Relaxed structures: Fm-3m Au(111) on P-31m SrSb2O6(10-11)

5 cells of Au(111) on 1 of SrSb2O6(10-11), with [1-21] along [1-210]; the film is strained by +5.0% and −3.1% in the plane and −1.3% along its normal. The learned potential PET-MAD placed the film on the substrate, for up to three pairs of terminations. DFT then relaxed up to 6 Å on each side of the interface, with the rest of the substrate held and the rest of the film rigid, and the same atoms of each slab alone.

The interface (25 Au, 36 O, 12 Sb and 6 Sr atoms), relaxed in r2SCAN+rVV10:
79
Lattice="5.2861 0 0 -2.643 7.0393 0 0 0 44.8" pbc="T T F"
O 4.782 0.345 6.846
O 3.729 3.114 6.808
Sb -0.042 2.027 7.501
O 0.985 3.767 7.537
Sr 0.146 6.207 7.864
O 1.722 1.429 8.233
Sb 2.661 3.19 8.459
O 3.3 5.043 8.899
O 4.269 2.214 9.192
O 0.986 6.155 10.217
O 1.959 3.378 10.328
Sb 2.644 5.191 10.786
O -1.656 6.897 11.101
Sr 0.02 2.183 11.431
O -0.996 4.482 11.672
Sb 0 6.186 11.96
O 3.294 0.98 12.399
O 1.647 5.215 12.528
O 0.996 2.102 13.71
O -0.651 6.337 13.839
Sb 2.643 1.131 14.278
O 3.639 2.835 14.566
Sr 2.643 5.147 14.858
O 4.29 0.42 15.15
Sb 0 2.124 15.438
O 0.651 3.957 15.877
O 1.647 1.153 16.006
O -1.647 5.08 17.188
O -0.651 2.275 17.317
Sb 0 4.109 17.756
O 0.996 5.812 18.043
Sr 2.643 1.085 18.336
O 1.647 3.397 18.628
Sb 2.643 5.101 18.915
O -1.992 6.934 19.354
O -0.996 4.13 19.484
O 3.639 1.017 20.665
O 1.992 5.252 20.794
Sb 0 0.046 21.234
O 0.986 1.753 21.524
Sr 0.01 4.071 21.844
O -1 6.381 22.108
Sb 2.637 1.05 22.386
O 3.274 2.887 22.829
O 4.282 0.067 22.952
O 0.994 4.004 24.213
O 2.004 1.178 24.264
Sb 2.653 3.021 24.721
O -1.653 4.743 25.039
Sr 2.597 7.023 25.214
O 4.307 2.316 25.555
Sb 0.005 4.078 25.965
O 1.627 2.936 26.428
O 0.791 5.806 26.44
Au 4.558 1.287 28.543
Au -0.863 4.053 28.506
Au 1.843 5.544 28.51
Au -0.865 6.853 28.496
Au 1.927 2.586 28.617
Au 2.819 1.277 30.883
Au 0.172 2.713 30.897
Au 2.805 4.118 30.862
Au 0.179 5.512 30.864
Au -2.478 6.912 30.874
Au 1.154 1.284 33.198
Au 3.797 2.692 33.198
Au 1.154 4.1 33.198
Au -1.489 5.508 33.198
Au 1.154 6.915 33.198
Au 4.747 1.281 35.533
Au 2.104 2.689 35.533
Au -0.539 4.097 35.533
Au 2.104 5.505 35.533
Au -0.539 6.912 35.533
Au 3.062 1.277 37.92
Au 0.419 2.684 37.92
Au 3.062 4.092 37.92
Au 0.419 5.5 37.92
Au -2.224 6.908 37.92

The slab of P-31m SrSb2O6(10-11) alone (36 O, 12 Sb and 6 Sr atoms), relaxed in r2SCAN+rVV10:
54
Lattice="5.2861 0 0 -2.643 7.0393 0 0 0 33.6" pbc="T T F"
O 4.782 0.345 7.047
O 3.729 3.114 7.009
Sb -0.042 2.027 7.702
O 0.985 3.767 7.738
Sr 0.146 6.207 8.065
O 1.722 1.429 8.434
Sb 2.661 3.19 8.66
O 3.3 5.043 9.101
O 4.269 2.214 9.393
O 0.986 6.155 10.418
O 1.959 3.378 10.529
Sb 2.644 5.191 10.987
O -1.656 6.897 11.303
Sr 0.02 2.183 11.632
O -0.996 4.482 11.874
Sb 0 6.186 12.161
O 3.294 0.98 12.6
O 1.647 5.215 12.73
O 0.996 2.102 13.911
O -0.651 6.337 14.04
Sb 2.643 1.131 14.479
O 3.639 2.835 14.767
Sr 2.643 5.147 15.059
O 4.29 0.42 15.351
Sb 0 2.124 15.639
O 0.651 3.957 16.078
O 1.647 1.153 16.207
O -1.647 5.08 17.389
O -0.651 2.275 17.518
Sb 0 4.109 17.957
O 0.996 5.812 18.245
Sr 2.643 1.085 18.537
O 1.647 3.397 18.829
Sb 2.643 5.101 19.116
O -1.992 6.934 19.555
O -0.996 4.13 19.685
O 3.639 1.017 20.866
O 1.992 5.252 20.996
Sb 0 0.046 21.435
O 1.003 1.746 21.724
Sr -0.025 4.044 21.957
O -0.989 6.374 22.293
Sb 2.643 1.035 22.607
O 3.328 2.845 23.063
O 4.3 0.075 23.173
O 1.018 4.008 24.19
O 1.996 1.184 24.492
Sb 2.627 3.038 24.926
O -1.718 4.792 25.143
Sr 5.149 0.022 25.528
O 4.297 2.459 25.854
Sb 0.043 4.191 25.875
O 0.507 5.866 26.527
O 1.555 3.11 26.568

The strained slab of Fm-3m Au(111) alone (25 Au atoms), relaxed in r2SCAN+rVV10:
25
Lattice="5.2861 0 0 -2.643 7.0393 0 0 0 23.04" pbc="T T F"
Au 4.42 1.314 6.799
Au 1.777 2.722 6.799
Au -0.866 4.129 6.799
Au 1.777 5.537 6.799
Au -0.866 6.945 6.799
Au 2.737 1.317 9.185
Au 0.094 2.725 9.185
Au 2.737 4.133 9.185
Au 0.094 5.541 9.185
Au -2.549 6.949 9.185
Au 1.055 1.32 11.519
Au 3.698 2.728 11.519
Au 1.055 4.136 11.519
Au -1.588 5.544 11.519
Au 1.055 6.952 11.519
Au 4.648 1.318 13.854
Au 2.004 2.725 13.854
Au -0.639 4.133 13.854
Au 2.005 5.541 13.854
Au -0.639 6.949 13.854
Au 2.963 1.313 16.241
Au 0.32 2.721 16.241
Au 2.963 4.129 16.241
Au 0.32 5.537 16.241
Au -2.324 6.945 16.241
